Relaxed surfaces of FNa4 (R-3m)

Miller indices refer to the conventional cell with roughly a = 3.5 Å, c = 36.8 Å. A slab's termination, or an adsorbate's site, needn't be the most stable one. Unless it was free, the lattice is the bulk crystal's, which may come from another functional.

A (0001) slab (1 F and 4 Na atoms), relaxed in r2SCAN with the first 2 atoms held:
5
Lattice="3.4987 0 0 -1.7494 3.03 0 0 0 23.8289" pbc="T T F"
Na 1.749 1.01 10.597
Na 0 2.02 13.818
Na 0 0 7.475
F 0 0 15.135
Na 1.749 1.01 16.407

A (01-15) slab (6 F and 24 Na atoms), relaxed in r2SCAN:
30
Lattice="3.4987 0 0 1.7494 13.2312 0 0 0 29.6973" pbc="T T F"
Na 3.499 2.649 7.41
Na 1.749 6.118 7.501
Na 3.499 12.354 7.7
F 1.749 10.874 8.28
Na 3.499 9.367 8.463
Na 1.749 1.6 10.418
Na 3.499 4.962 10.408
Na 1.749 11.342 10.482
F 3.499 9.74 10.849
Na 1.749 8.177 11.163
Na 3.499 10.175 13.147
Na 3.499 0.356 13.388
Na 1.749 3.745 13.358
F 1.749 8.597 13.512
Na 3.499 7.02 13.859
Na 1.749 9.035 15.839
F 3.499 7.457 16.185
Na 3.499 2.468 16.309
Na 3.499 12.31 16.339
Na 1.749 5.88 16.551
Na 3.499 7.877 18.534
F 1.749 6.315 18.849
Na 3.499 4.713 19.215
Na 1.749 1.224 19.279
Na 1.749 11.092 19.289
Na 1.749 6.687 21.234
F 3.499 5.18 21.418
Na 1.749 3.701 21.997
Na 3.499 9.937 22.197
Na 3.499 0.174 22.288

A (01-12) slab (5 F and 20 Na atoms), relaxed in r2SCAN:
25
Lattice="3.4987 0 0 0 12.3953 0 0 0 29.2902" pbc="T T F"
Na 0 3.705 7.255
Na 1.749 0.405 8.186
F 0 11.5 9.068
Na 0 6.685 9.395
Na 1.749 10.071 9.583
Na 1.749 3.415 10.366
Na 0 0.055 11.116
F 1.749 10.971 11.82
Na 0 9.513 12.442
Na 1.749 6.215 12.595
Na 0 2.862 13.5
Na 1.749 11.887 13.969
F 0 10.42 14.645
Na 1.749 8.954 15.322
Na 0 5.583 15.79
Na 1.749 2.231 16.695
Na 0 11.327 16.848
F 1.749 9.87 17.47
Na 0 8.391 18.174
Na 1.749 5.03 18.924
Na 1.749 10.769 19.707
Na 0 1.76 19.896
F 0 9.34 20.222
Na 1.749 8.04 21.104
Na 0 4.74 22.035

A (01-18) slab (6 F and 24 Na atoms), relaxed in r2SCAN with the first 13 atoms held:
30
Lattice="3.4987 0 0 0 14.6577 0 0 0 29.3071" pbc="T T F"
Na 1.749 1.421 11.785
Na 0 7.948 12.466
F 1.749 6.306 12.592
Na 0 4.665 12.718
Na 1.749 11.192 13.399
Na 0 14.408 14.313
Na 1.749 6.278 14.994
F 0 4.636 15.12
Na 1.749 2.994 15.246
Na 0 9.522 15.927
Na 1.749 12.738 16.841
Na 0 4.608 17.522
F 1.749 2.966 17.648
Na 0 10.937 7.518
Na 0 7.818 7.823
F 1.749 9.305 7.799
Na 1.749 14.521 8.077
Na 0 3.288 8.913
Na 1.749 9.516 10.06
F 0 7.865 10.168
Na 1.749 6.261 10.276
Na 0 12.88 10.76
Na 0 1.351 17.682
Na 1.749 7.825 18.614
Na 0 11.089 19.458
F 0 1.332 19.939
Na 1.749 2.856 20.019
Na 1.749 14.422 20.221
Na 0 5.995 21.234
Na 1.749 9.261 22.018
